Relaxed point defects in Ba2HgWO6 (I4/m)

Each is one defect in a periodic cell, named by the atoms that it adds and removes. Nearby atoms may have rearranged, and its site needn't be the most stable one. Unless it was free, the lattice is the bulk crystal's, which may come from another functional.

One O vacancy (Ba12Hg6O35W6, charge +2), loosely relaxed in r2SCAN:
59
Lattice="2.9585 -8.8755 -4.3028 8.8755 -2.9585 4.3028 -2.9585 -8.8755 4.3028" pbc="T T T"
Hg 2.952 -8.883 -4.233
Ba 2.922 -12.017 -2.212
O 4.104 -10.007 -0.849
O 1.688 -7.829 -0.733
O 4.221 -7.445 -0.282
O 1.482 -13.659 -0.117
O 4.145 -13.22 -0.068
W 2.996 -14.8 0.024
Hg 0.035 -11.81 0.023
Hg 5.832 -11.759 0.009
O 7.616 -10.399 -0.016
W 2.985 -8.854 0.049
O 7.408 -7.708 0.021
Hg 0.057 -6.003 0.034
W 2.933 -2.948 0.029
O 1.862 -16.338 0.08
O 7.33 -13.664 0.116
W 8.884 -8.889 0.07
Hg 5.896 -5.931 0.053
O 1.763 -4.488 0.125
O 1.374 -1.76 0.092
O 1.738 -10.271 0.278
O 2.99 -14.687 1.915
O 3.172 -8.673 1.859
O 3.074 -2.912 1.922
O 8.926 -14.873 1.971
Ba 8.665 -11.87 2.041
O 8.808 -8.934 1.988
Ba 3.12 -17.727 2.138
Ba 0.002 -14.67 2.139
Ba 5.94 -14.803 2.225
Ba 2.96 -11.884 2.247
Ba -0.133 -8.917 2.184
Ba 8.85 -5.916 2.181
Ba 5.914 -2.976 2.21
Ba 6.031 -8.814 2.292
Ba 2.998 -5.804 2.301
O -0.169 -11.858 2.395
O 5.819 -11.662 2.385
O 0.128 -6.073 2.375
O 5.838 -5.864 2.406
O 6.002 -17.805 2.463
O 1.485 -12.977 4.245
O 7.378 -13.003 4.213
O 1.122 -10.291 4.174
O 7.432 -7.093 4.221
O 4.716 -13.347 4.261
W 5.876 -11.83 4.324
Hg 2.947 -8.879 4.345
O 4.779 -7.483 4.346
W 5.906 -5.936 4.349
O 7.129 -16.308 4.409
O 4.349 -10.66 4.39
O 7.096 -10.319 4.394
O 1.608 -7.052 4.417
O 7.056 -4.396 4.383
O 7.423 -19.033 4.456
O 5.909 -11.9 6.242
Ba 5.883 -8.912 6.486

One Ba vacancy (Ba11Hg6O36W6, charge -2), loosely relaxed in r2SCAN:
59
Lattice="2.9585 -8.8755 -4.3028 8.8755 -2.9585 4.3028 -2.9585 -8.8755 4.3028" pbc="T T T"
Ba 2.966 -11.846 -2.144
Ba 5.864 -8.865 -2.143
O 2.936 -9.015 -1.881
O 1.946 -16.375 -0.051
O 1.488 -13.662 -0.149
O 4.104 -13.187 -0.067
Hg 0.116 -5.928 -0.095
W 2.993 -14.79 -0.028
O 7.294 -13.771 -0.019
Hg 5.94 -11.852 0.006
O 1.823 -10.509 0.036
O 7.741 -10.468 -0.022
O 4.504 -10.023 0.049
W 2.938 -8.906 0.018
O 1.349 -7.847 0.025
O 7.222 -7.786 -0.031
Hg 0.004 -17.606 0.098
Hg -0.008 -11.962 0.093
O 1.804 -4.4 0.102
O 1.38 -1.76 0.078
O 4.076 -7.407 0.155
O 3.124 -14.768 1.869
O 8.887 -14.814 1.923
O 8.741 -8.9 1.883
O 2.887 -8.989 1.963
O 3.021 -2.9 1.955
Ba 5.923 -14.806 2.147
Ba 2.934 -11.857 2.131
Ba 5.909 -8.88 2.123
Ba 2.938 -5.88 2.102
Ba 8.887 -11.833 2.173
Ba 0.032 -8.891 2.157
Ba 8.903 -5.91 2.19
O 5.787 -17.666 2.345
O 0.056 -5.954 2.315
O 5.886 -11.857 2.388
O -0.039 -11.671 2.417
O 5.946 -5.919 2.369
O 7.393 -18.874 4.106
Hg 2.842 -14.773 4.207
O 1.662 -6.954 4.211
W 5.888 -17.733 4.289
O 6.937 -16.147 4.296
O 4.825 -13.444 4.332
O 7.502 -12.966 4.271
O 1.594 -12.851 4.328
W 5.929 -11.863 4.318
W -0.008 -11.784 4.313
O 4.345 -10.774 4.341
O 7.031 -10.282 4.298
Hg 2.977 -8.865 4.306
O 4.899 -7.556 4.295
O 7.543 -7.008 4.302
W 5.948 -5.93 4.295
O 7.011 -4.33 4.318
O 1.084 -10.184 4.36
O 5.969 -11.868 6.245
Ba 5.972 -8.88 6.43
Ba 2.969 -11.797 6.474

One Hg vacancy (Ba12Hg5O36W6, charge -2), loosely relaxed in r2SCAN:
59
Lattice="2.9585 -8.8755 -4.3028 8.8755 -2.9585 4.3028 -2.9585 -8.8755 4.3028" pbc="T T T"
Ba 2.932 -11.733 -2.183
Ba 5.808 -8.889 -2.231
O 2.871 -8.83 -1.896
O 1.997 -4.604 -0.082
O 1.888 -16.298 -0.022
W 2.953 -14.771 -0.024
O 7.27 -13.795 0.045
O 1.344 -13.675 0.007
O 4.017 -13.112 -0.044
Hg 5.903 -11.84 0.005
O 1.868 -10.46 0.019
O 7.747 -10.484 -0.025
O 4.534 -9.906 -0.043
W 2.932 -8.856 -0.015
W 8.834 -8.859 -0.007
O 7.157 -7.826 -0.02
O 3.962 -7.235 -0.019
Hg 0.03 -5.909 -0.013
Hg 5.919 -5.918 0.001
O 1.3 -7.808 0.081
O 1.467 -1.922 0.082
O 3.003 -14.739 1.902
O 2.998 -8.876 1.946
O 8.809 -8.92 1.922
O 3.063 -3.051 1.934
Ba 0.007 -14.902 2.027
O 8.905 -14.868 1.954
Ba 2.963 -11.814 2.144
Ba 8.942 -11.814 2.085
Ba 2.961 -5.911 2.14
Ba 5.913 -14.803 2.165
Ba -0.06 -8.898 2.213
Ba 5.911 -8.894 2.159
O -0.02 -5.837 2.349
Ba 8.869 -5.805 2.281
O 5.825 -17.668 2.369
O 0.053 -11.786 2.38
O 5.873 -11.833 2.357
O 5.868 -5.983 2.401
O 7.411 -18.787 4.234
O 7.577 -12.899 4.215
Hg 8.842 -14.805 4.316
O 4.915 -13.478 4.323
O 1.717 -12.89 4.311
W 0.042 -11.853 4.312
W 5.945 -11.856 4.317
O 4.341 -10.808 4.346
O 7.004 -10.25 4.285
O 1.131 -10.23 4.325
Hg 2.976 -8.873 4.299
O 7.535 -7.036 4.296
O 1.606 -6.921 4.261
W 5.922 -5.942 4.326
O 6.989 -4.415 4.315
O 6.875 -16.106 4.385
O 4.864 -7.603 4.358
O 6.007 -11.882 6.198
Ba 3.064 -11.824 6.529
Ba 5.942 -8.986 6.492

One interstitial O atom (Ba12Hg6O37W6, charge -2), loosely relaxed in r2SCAN:
61
Lattice="2.9585 -8.8755 -4.3028 8.8755 -2.9585 4.3028 -2.9585 -8.8755 4.3028" pbc="T T T"
Ba 2.947 -5.951 -2.093
Ba 3.218 -11.718 -2.028
O 2.914 -8.969 -1.899
O 7.178 -13.72 -0.123
O 4.142 -7.401 -0.057
O 1.348 -1.962 -0.083
O 1.839 -16.476 0.041
W 2.905 -14.866 0.043
Hg 5.971 -11.905 0.037
O 4.542 -10.085 -0.029
W 2.961 -8.885 0.032
W 8.911 -8.896 0.04
O 1.454 -7.769 0.04
O 7.346 -7.788 -0.015
Hg -0.005 -0.091 0.01
O 1.316 -13.825 0.055
O 3.994 -13.291 0.07
O 1.869 -10.475 0.143
O 7.78 -10.442 0.086
O 1.908 -4.603 0.093
Hg 5.97 -5.938 0.159
O 8.282 -14.213 1.93
O 8.991 -8.852 1.927
O 3.017 -2.851 1.881
O 2.889 -14.854 1.985
O 3.064 -8.87 1.951
Ba 5.832 -14.813 2.102
Ba 0.003 -8.857 2.103
Ba 5.909 -8.876 2.147
Ba 3.011 -17.749 2.189
Ba 2.965 -11.873 2.193
Ba 8.885 -11.73 2.206
Ba 2.945 -5.988 2.193
Ba 5.877 -3.046 2.222
O -0.006 -11.969 2.337
O 5.906 -17.882 2.392
O 5.93 -11.741 2.404
O 0.036 -6.057 2.431
O 5.563 -5.717 2.368
O 7.289 -7.044 3.344
Hg 9.014 -14.875 3.881
O 7.074 -16.229 4.196
O 4.831 -13.396 4.212
W 0.021 -11.863 4.247
O 1.044 -10.247 4.164
O 1.604 -12.918 4.273
W 5.944 -11.823 4.304
O 4.334 -10.735 4.346
O 7.058 -10.261 4.345
Hg 2.948 -8.924 4.338
O 7 -4.39 4.326
O 7.501 -18.921 4.362
O 7.479 -12.92 4.396
Hg 8.638 -8.445 4.437
O 4.757 -7.475 4.394
O 1.526 -7.109 4.402
W 5.947 -5.974 4.392
O 7.057 -6.904 5.692
O 5.867 -11.85 6.246
Ba 6.093 -14.74 6.257
Ba 5.814 -9.022 6.484

One interstitial O atom (Ba12Hg6O37W6, charge -1, atomic moments summing to 0.9 μB), loosely relaxed in r2SCAN:
61
Lattice="2.9585 -8.8755 -4.3028 8.8755 -2.9585 4.3028 -2.9585 -8.8755 4.3028" pbc="T T T"
Ba 5.97 -8.891 -2.118
Ba 2.938 -5.932 -2.103
Ba 3.208 -11.701 -2.022
O 2.934 -8.922 -1.904
O 7.259 -13.68 -0.15
O 1.372 -1.933 -0.082
O 1.847 -16.457 0.031
W 2.915 -14.853 0.017
O 1.335 -13.806 0
Hg 5.951 -11.888 0.036
O 4.519 -10.061 -0.02
W 2.946 -8.867 0.029
O 1.436 -7.752 0.025
O 7.335 -7.767 -0.002
O 4.12 -7.372 -0.015
Hg 0 -0.074 0.014
O 4.02 -13.281 0.061
O 1.843 -10.46 0.089
O 7.757 -10.438 0.11
W 8.888 -8.897 0.054
Hg 5.951 -5.926 0.078
O 1.879 -4.584 0.067
O 8.387 -14.336 1.924
O 3.013 -8.882 1.948
O 8.968 -8.842 1.948
O 2.995 -2.886 1.897
O 2.877 -14.836 1.957
Ba 5.84 -14.812 2.13
Ba 0.002 -8.857 2.122
Ba 5.877 -8.907 2.132
Ba 2.942 -11.859 2.18
Ba 8.886 -11.753 2.209
Ba 2.932 -5.969 2.178
Ba 5.872 -3.025 2.214
O 0.019 -11.95 2.345
O 5.898 -17.88 2.414
O 5.932 -11.809 2.399
O 0.069 -6.058 2.412
O 5.646 -5.779 2.368
O 7.275 -7.051 3.378
Hg 8.964 -14.848 4.035
O 7.072 -16.232 4.213
O 1.065 -10.261 4.202
O 4.824 -13.398 4.263
O 1.593 -12.938 4.303
W 0.021 -11.858 4.265
W 5.937 -11.821 4.306
O 4.341 -10.736 4.318
O 7.054 -10.26 4.311
Hg 2.946 -8.914 4.342
O 7.035 -4.418 4.324
O 7.473 -18.922 4.381
O 7.475 -12.937 4.402
Hg 8.683 -8.544 4.418
O 4.752 -7.48 4.384
O 1.536 -7.092 4.415
W 5.917 -5.962 4.356
O 7.089 -6.942 5.607
O 5.872 -11.828 6.245
Ba 6.1 -14.738 6.283
Ba 5.801 -9.024 6.496

One interstitial Hg atom (Ba12Hg7O36W6, charge +2), loosely relaxed in r2SCAN:
61
Lattice="2.9585 -8.8755 -4.3028 8.8755 -2.9585 4.3028 -2.9585 -8.8755 4.3028" pbc="T T T"
Ba 3.068 -11.433 -1.954
O 2.55 -8.705 -1.774
Hg 0.612 -6.675 -0.876
O 4.549 -9.876 -0.226
O 4.045 -7.19 -0.153
O 1.41 -13.553 -0.145
O 4.059 -13.151 -0.143
W 8.8 -8.928 -0.059
O 7.305 -7.78 -0.134
Hg 5.88 -11.813 0.015
W 2.905 -2.929 0.003
W 2.947 -14.696 0.091
Hg 11.717 -11.837 0.078
W 3.052 -8.804 0.083
Hg 5.893 -5.935 0.105
O 1.688 -4.356 0.056
O 1.412 -1.634 0.079
O 1.738 -16.173 0.182
O 7.681 -10.463 0.206
O 1.889 -10.325 0.212
O 10.333 -10.073 0.193
O 7.193 -13.751 0.274
O 1.483 -7.66 0.603
O 9.221 -14.908 1.807
O 8.748 -8.589 1.908
O 3.001 -2.85 1.932
Ba 2.997 -17.722 2.027
Ba 0.204 -14.614 2.021
O 2.944 -14.5 1.952
Ba 8.691 -12.194 1.994
O 3.308 -8.822 1.951
Ba 2.801 -5.834 2.142
Ba -0.162 -8.9 2.219
Ba 5.979 -8.912 2.188
Ba 5.781 -14.775 2.31
Ba 2.937 -11.735 2.266
O 5.841 -18.025 2.385
O 5.788 -11.91 2.405
O -0.113 -11.791 2.385
O 0.038 -6.133 2.421
O 5.462 -5.926 2.392
O 7.299 -7.081 3.718
O 7.052 -16.33 4.135
O 6.89 -4.415 4.114
O 1.158 -10.238 4.223
Hg 2.901 -8.811 4.243
Hg 8.9 -14.75 4.256
O 7.371 -13.117 4.264
O 1.443 -12.934 4.264
W 5.885 -11.815 4.329
O 7.105 -10.392 4.268
W 5.733 -5.94 4.257
O 4.664 -13.38 4.426
O 4.39 -10.683 4.36
O 1.487 -6.965 4.449
O 4.753 -7.557 4.512
Hg 8.169 -8.056 5.202
O 5.945 -11.818 6.252
Ba 6.001 -14.714 6.421
Ba 2.9 -11.89 6.362
Ba 5.63 -9.015 6.634

O in place of one Ba atom (Ba11Hg6O37W6, charge -2), loosely relaxed in r2SCAN:
60
Lattice="2.9585 -8.8755 -4.3028 8.8755 -2.9585 4.3028 -2.9585 -8.8755 4.3028" pbc="T T T"
Hg 3.032 -8.846 -4.227
Ba 3.012 -11.868 -2.107
O 2.999 -9.045 -1.881
Hg 0.235 -5.908 -0.31
O 1.54 -13.621 -0.237
O 1.908 -16.365 -0.076
W 3.002 -14.8 -0.066
O 4.169 -13.256 -0.097
O 7.178 -7.782 -0.113
O 7.317 -13.676 -0.039
Hg 5.994 -11.801 0.006
O 1.807 -10.498 0.038
W 2.953 -8.915 0.011
O 1.381 -7.844 0.012
Hg -0.008 -12.013 0.106
O 4.505 -10.075 0.099
W 8.779 -8.769 0.069
O 1.38 -1.847 0.06
O 7.91 -10.459 0.192
O 4.107 -7.428 0.156
O 1.893 -4.44 0.21
O 10.284 -9.622 1.105
O 3.075 -14.755 1.836
O 8.823 -14.692 1.953
O 2.872 -8.967 1.956
O 8.376 -8.381 1.988
O 3.082 -2.822 1.975
Ba 2.891 -17.713 2.121
Ba 5.908 -14.776 2.098
Ba 2.973 -11.869 2.109
Ba 0.047 -8.863 2.129
Ba 8.908 -11.921 2.237
Ba 5.821 -8.86 2.167
Ba 2.962 -5.911 2.164
O 0.109 -6.002 2.28
O 5.742 -17.758 2.417
O 5.917 -11.934 2.385
O -0.002 -11.736 2.431
O 5.97 -5.94 2.408
O 7.569 -18.809 4.016
O 6.909 -16.1 4.228
Hg 2.829 -14.758 4.21
O 7.074 -10.318 4.233
O 1.638 -7.024 4.247
O 1.661 -12.82 4.349
W 5.931 -11.852 4.308
W 0.037 -11.802 4.321
O 4.361 -10.711 4.252
O 1.06 -10.164 4.315
O 4.836 -7.468 4.349
W 5.962 -5.889 4.317
O 7.042 -4.288 4.295
O 4.777 -13.4 4.35
O 7.451 -12.996 4.395
Hg 2.974 -8.884 4.351
O 7.491 -6.989 4.456
O 5.888 -11.739 6.235
Ba 6.122 -8.847 6.328
Ba 5.92 -14.701 6.483
Ba 2.975 -11.761 6.491

O in place of one Ba atom (Ba11Hg6O37W6, charge -4), loosely relaxed in r2SCAN:
60
Lattice="2.9585 -8.8755 -4.3028 8.8755 -2.9585 4.3028 -2.9585 -8.8755 4.3028" pbc="T T T"
Hg 2.723 -7.905 -3.499
Ba 2.848 -11.904 -2.19
O 2.931 -6.004 -2.201
Ba 5.805 -8.71 -2.04
O 3.147 -9.195 -1.829
Hg 4.604 -5.715 -0.759
Hg 1.062 -5.632 -0.847
O 1.568 -13.698 -0.477
O 4.147 -13.216 -0.261
W 3.123 -14.875 -0.152
O 7.867 -10.589 -0.086
W 8.752 -8.884 -0.075
O 1.429 -7.917 -0.126
O 2.004 -16.386 -0.021
Hg 5.963 -11.865 -0.047
O 7.253 -13.745 0.1
O 1.84 -10.59 0.101
W 2.897 -9.053 0.129
O 7.2 -7.89 0.087
O 1.261 -1.759 0.136
O 4.505 -10.14 0.302
O 4.193 -7.576 0.283
O 1.941 -4.346 0.544
Hg 0.169 -12.924 0.875
O 3.149 -14.636 1.792
O 8.841 -14.92 1.902
O 8.754 -9.275 1.853
Ba -0.094 -8.865 1.99
O 2.721 -8.925 2.018
O 3.167 -2.568 1.974
Ba 3.216 -11.895 2.127
Ba 5.996 -8.882 2.215
O 5.608 -17.558 2.343
Ba 5.978 -14.794 2.275
Ba 8.758 -12.017 2.253
O 5.951 -11.897 2.336
O 0.232 -6.168 2.281
Ba 3.085 -6.031 2.261
O 5.869 -5.754 2.397
O -0.381 -11.652 2.494
O 7.432 -18.77 3.676
O 1.618 -12.52 4.208
O 7.15 -10.419 4.241
O 0.905 -9.934 4.232
O 4.823 -7.529 4.182
O 7.475 -7.043 4.194
O 4.691 -13.323 4.262
O 7.385 -13.126 4.281
W 5.963 -11.909 4.31
O 4.417 -10.646 4.257
W 5.962 -5.898 4.305
W -0.082 -11.506 4.417
Hg 2.997 -8.938 4.365
O 1.768 -6.97 4.355
O 7.005 -4.338 4.399
O 6.82 -16.204 4.483
O 5.938 -11.863 6.199
Ba 6.148 -8.899 6.171
Ba 5.753 -14.583 6.433
Ba 3.101 -11.88 6.439

O in place of one Ba atom (Ba11Hg6O37W6, charge -3, atomic moments summing to 0.9 μB), loosely relaxed in r2SCAN:
60
Lattice="2.9585 -8.8755 -4.3028 8.8755 -2.9585 4.3028 -2.9585 -8.8755 4.3028" pbc="T T T"
Hg 2.651 -8.01 -3.482
Ba 2.857 -11.935 -2.186
O 2.929 -6.075 -2.199
Ba 5.841 -8.717 -2.023
O 3.226 -9.186 -1.871
Hg 1 -5.593 -0.864
Hg 4.681 -5.712 -0.644
O 1.537 -13.711 -0.458
O 4.148 -13.247 -0.23
O 1.458 -7.912 -0.179
W 3.099 -14.898 -0.118
O 7.859 -10.544 -0.101
O 1.986 -16.4 0.01
Hg 5.963 -11.863 -0.043
O 1.855 -10.573 0.033
O 7.255 -13.719 0.122
W 2.901 -9.042 0.125
O 7.245 -7.847 0.101
O 1.236 -1.824 0.099
O 4.52 -10.122 0.254
O 4.215 -7.563 0.273
O 1.984 -4.425 0.49
Hg 0.243 -12.833 0.88
O 3.101 -14.633 1.819
O 8.839 -14.921 1.899
O 8.766 -9.301 1.873
O 3.137 -2.636 1.941
O 2.713 -8.93 1.99
Ba -0.117 -8.841 1.982
Ba 3.249 -11.892 2.11
Ba 6.006 -8.882 2.221
Ba 5.984 -14.782 2.282
Ba 8.723 -12.041 2.259
O 5.956 -11.85 2.339
O 0.211 -6.166 2.314
Ba 3.068 -6.03 2.307
O 5.717 -17.57 2.363
O 5.851 -5.72 2.397
O -0.428 -11.677 2.46
O 7.493 -18.796 3.752
O 1.616 -12.508 4.129
W 5.818 -17.735 4.237
O 4.664 -13.288 4.235
O 0.882 -9.947 4.217
O 4.81 -7.501 4.161
O 7.469 -7.039 4.179
O 7.356 -13.121 4.289
W 5.95 -11.884 4.313
O 4.409 -10.611 4.258
O 7.152 -10.407 4.265
Hg 2.989 -8.931 4.348
W 5.964 -5.892 4.304
W -0.089 -11.512 4.394
O 1.736 -7.011 4.406
O 7.01 -4.328 4.404
O 6.868 -16.217 4.513
O 5.911 -11.853 6.2
Ba 6.105 -8.884 6.188
Ba 5.721 -14.573 6.394
Ba 3.092 -11.873 6.437

O in place of one Ba atom (Ba11Hg6O37W6, charge -5, atomic moments summing to 0.8 μB), loosely relaxed in r2SCAN:
60
Lattice="2.9585 -8.8755 -4.3028 8.8755 -2.9585 4.3028 -2.9585 -8.8755 4.3028" pbc="T T T"
Hg 2.857 -8.463 -4.066
O 2.856 -6.782 -2.682
Ba 2.87 -11.965 -2.174
Ba 5.677 -8.729 -2.023
O 3.001 -9.405 -1.616
Hg 1.359 -5.84 -0.998
O 1.623 -13.688 -0.357
O 2.229 -16.415 -0.055
W 3.204 -14.831 -0.137
O 4.116 -13.059 -0.122
O 7.798 -10.603 -0.116
W 8.689 -8.899 -0.14
Hg 5.93 -11.834 -0.026
O 1.399 -7.903 -0.011
O 7.134 -7.872 0.048
O 7.325 -13.687 0.09
W 2.905 -9.079 0.216
O 4.169 -7.562 0.182
O 1.277 -1.599 0.173
O 1.756 -10.502 0.548
O 1.757 -4.26 0.455
O 4.463 -10.129 0.56
Hg -0.021 -13.339 1.009
O 3.205 -14.682 1.832
O 8.695 -9.15 1.786
O 8.995 -14.737 1.932
Ba -0.014 -8.887 1.994
O 3.086 -2.561 1.982
Ba 3.137 -5.917 2.123
Ba 8.863 -11.929 2.242
O 2.849 -8.639 2.153
O 5.369 -17.432 2.25
Ba 5.973 -14.721 2.292
Ba 3.17 -11.926 2.254
Ba 5.976 -8.781 2.255
O 0.278 -6.03 2.297
O 6.008 -11.851 2.404
O 5.897 -5.794 2.409
O -0.421 -11.672 2.506
Hg 1.37 -14.679 3.171
O 7.246 -18.712 3.481
O 1.018 -10.08 4.16
O 7.523 -6.978 4.216
O 4.724 -13.272 4.341
O 7.431 -13.055 4.302
O 1.459 -12.718 4.308
W 6.007 -11.852 4.339
O 4.438 -10.625 4.319
O 7.147 -10.331 4.307
O 1.942 -6.716 4.295
W 5.988 -5.858 4.326
O 7.078 -4.242 4.297
O 6.794 -16.181 4.362
W -0.122 -11.543 4.385
Hg 2.985 -8.848 4.41
O 4.92 -7.464 4.365
Ba 6.199 -8.87 6.247
O 6.008 -11.83 6.281
Ba 5.758 -14.629 6.414
Ba 3.037 -11.893 6.373

O in place of one Hg atom (Ba12Hg5O37W6, charge +2), loosely relaxed in r2SCAN:
60
Lattice="2.9585 -8.8755 -4.3028 8.8755 -2.9585 4.3028 -2.9585 -8.8755 4.3028" pbc="T T T"
Ba 5.791 -8.867 -2.109
Ba 2.898 -11.863 -1.986
O 2.917 -8.733 -1.753
O 7.62 -10.44 -0.118
O 7.362 -7.732 -0.13
O 1.915 -4.457 -0.122
O 1.764 -16.192 0.013
W 2.95 -14.803 0.044
O 7.699 -13.529 -0.047
O 4.204 -13.172 0.019
Hg 5.949 -11.875 -0.034
Hg 5.927 -5.953 0.023
Hg 0.034 -5.88 0.008
O 0.752 -1.777 0.006
O 1.457 -13.455 0.058
O 1.732 -10.269 0.113
O 4.418 -9.952 0.14
W 2.931 -8.807 0.089
O 1.416 -7.568 0.21
O 4.104 -7.227 0.158
O 8.856 -8.926 1.812
O 2.712 -2.871 1.838
O 9.026 -14.805 1.85
Ba -0.028 -14.944 2.011
O 2.898 -14.669 1.957
Ba 3.045 -11.828 2.059
Ba 5.968 -8.96 2.098
Ba -0.107 -8.877 2.132
O 2.906 -8.8 2.114
O 5.91 -17.831 2.219
Ba 5.926 -14.791 2.16
Ba 8.894 -11.793 2.187
Ba 2.864 -5.942 2.188
O 6.015 -11.85 2.306
O -0.08 -11.67 2.439
O -0.012 -5.789 2.438
O 6.207 -5.797 2.407
O 7.349 -19 4.189
W 5.912 -17.822 4.211
O 7.097 -16.311 4.171
O 4.757 -13.413 4.188
O 7.458 -13.128 4.193
O 4.429 -10.718 4.241
O 4.788 -7.459 4.192
Hg 8.872 -14.796 4.304
W 0.163 -11.89 4.307
W 5.92 -11.871 4.26
O 7.119 -10.373 4.251
Hg 2.84 -8.992 4.312
O 7.567 -7.091 4.259
W 5.946 -6.096 4.28
O 8.718 -3.722 4.303
O 1.738 -12.742 4.381
O 0.732 -10.099 4.353
O 1.527 -6.989 4.374
O 7.419 -4.196 4.51
O 5.964 -11.93 6.124
Ba 5.967 -14.895 6.287
Ba 3.198 -11.859 6.599
Ba 5.956 -9.047 6.571

O in place of one Hg atom (Ba12Hg5O37W6, charge -2), loosely relaxed in r2SCAN:
60
Lattice="2.9585 -8.8755 -4.3028 8.8755 -2.9585 4.3028 -2.9585 -8.8755 4.3028" pbc="T T T"
Ba 2.859 -11.657 -2.192
O 2.854 -8.701 -1.867
O 1.86 -16.253 -0.053
O 4.033 -13.114 -0.06
O 4.502 -9.945 -0.141
O 7.177 -7.735 -0.08
O 1.989 -4.556 -0.084
W 2.958 -14.745 -0.025
O 1.352 -13.63 0.037
Hg 5.964 -11.879 -0.034
O 1.829 -10.391 0.008
O 7.733 -10.39 0.007
W 2.949 -8.828 -0.008
Hg 0.004 -5.841 0.001
O 7.181 -13.961 0.058
O 4.042 -7.258 0.066
O 1.365 -7.71 0.187
O 1.606 -1.88 0.289
O 9.811 -13.296 0.474
O 2.992 -14.739 1.888
O 8.799 -8.777 1.921
Ba 2.873 -17.716 2.039
O 8.735 -15.085 1.95
Ba 5.93 -8.953 1.997
O 3.046 -8.938 1.96
O 3.253 -3.195 1.956
Ba 0.068 -14.847 2.088
Ba 3.003 -11.783 2.118
Ba 2.895 -5.926 2.113
Ba 5.849 -14.753 2.22
Ba 8.918 -11.603 2.207
Ba 0.007 -8.89 2.217
O 5.834 -11.839 2.3
O -0.033 -5.793 2.34
O 5.903 -17.64 2.365
O 0.037 -11.7 2.416
O 5.978 -5.806 2.494
O 7.828 -3.959 3.789
O 7.592 -12.906 4.112
O 7.073 -10.229 4.086
O 1.754 -12.935 4.193
O 4.952 -7.768 4.196
O 1.576 -6.952 4.241
O 7.43 -18.707 4.306
W 5.91 -17.666 4.292
Hg 8.857 -14.777 4.304
W 0.105 -11.856 4.34
W 5.989 -11.816 4.287
Hg 2.976 -8.875 4.308
O 7.561 -6.938 4.32
O 6.887 -16.045 4.359
Hg 3.006 -14.759 4.355
O 4.944 -13.406 4.393
O 4.402 -10.768 4.369
O 1.214 -10.256 4.372
W 5.807 -6.123 4.353
O 6.231 -11.754 6.127
Ba 3.09 -11.81 6.535
Ba 5.99 -9.049 6.547
Ba 5.986 -14.653 6.603

O in place of one Hg atom (Ba12Hg5O37W6, charge +1, atomic moments summing to 0.9 μB), loosely relaxed in r2SCAN:
60
Lattice="2.9585 -8.8755 -4.3028 8.8755 -2.9585 4.3028 -2.9585 -8.8755 4.3028" pbc="T T T"
Ba 2.93 -6.096 -2.301
Ba 5.799 -8.865 -2.127
Ba 2.892 -11.858 -1.991
O 2.908 -8.763 -1.78
Hg 5.954 -11.866 -0.06
O 7.668 -10.483 -0.098
O 1.944 -4.495 -0.117
O 1.801 -16.227 0.003
W 2.961 -14.808 0.018
O 1.466 -13.51 0.029
O 7.7 -13.543 0.008
O 4.228 -13.193 0.001
Hg -0.008 -11.849 0.017
O 7.292 -7.802 -0.034
Hg 5.928 -5.969 0.012
Hg 0.02 -5.886 -0.014
O 0.766 -1.655 -0.002
O 4.463 -9.932 0.077
W 2.934 -8.818 0.071
O 4.063 -7.19 0.087
O 1.788 -10.314 0.151
O 1.386 -7.643 0.165
O 8.882 -8.939 1.842
O 2.663 -2.833 1.792
O 9.034 -14.818 1.873
O 2.952 -14.694 1.929
Ba 5.927 -14.768 2.137
Ba 3.088 -11.84 2.054
Ba 5.943 -8.985 2.089
Ba -0.116 -8.879 2.124
O 3.016 -8.771 2.067
Ba 8.872 -11.788 2.196
Ba 2.87 -5.956 2.17
O 5.867 -17.782 2.264
O 5.948 -11.814 2.332
O -0.152 -11.651 2.445
O -0.004 -5.814 2.401
O 6.155 -5.791 2.439
O 7.369 -18.962 4.193
W 5.905 -17.812 4.217
O 7.025 -16.267 4.179
O 4.775 -13.445 4.206
O 7.467 -13.06 4.198
O 4.824 -7.515 4.236
W 0.168 -11.904 4.292
W 5.913 -11.867 4.273
O 4.359 -10.772 4.294
O 7.053 -10.32 4.297
O 0.772 -10.115 4.327
Hg 2.836 -9.007 4.299
O 1.558 -6.991 4.33
O 7.616 -6.996 4.275
W 5.943 -6.116 4.3
O 8.711 -3.647 4.329
O 1.745 -12.751 4.374
O 7.431 -4.141 4.541
O 5.956 -11.929 6.143
Ba 5.942 -14.889 6.293
Ba 3.202 -11.859 6.608
Ba 5.959 -9.046 6.576
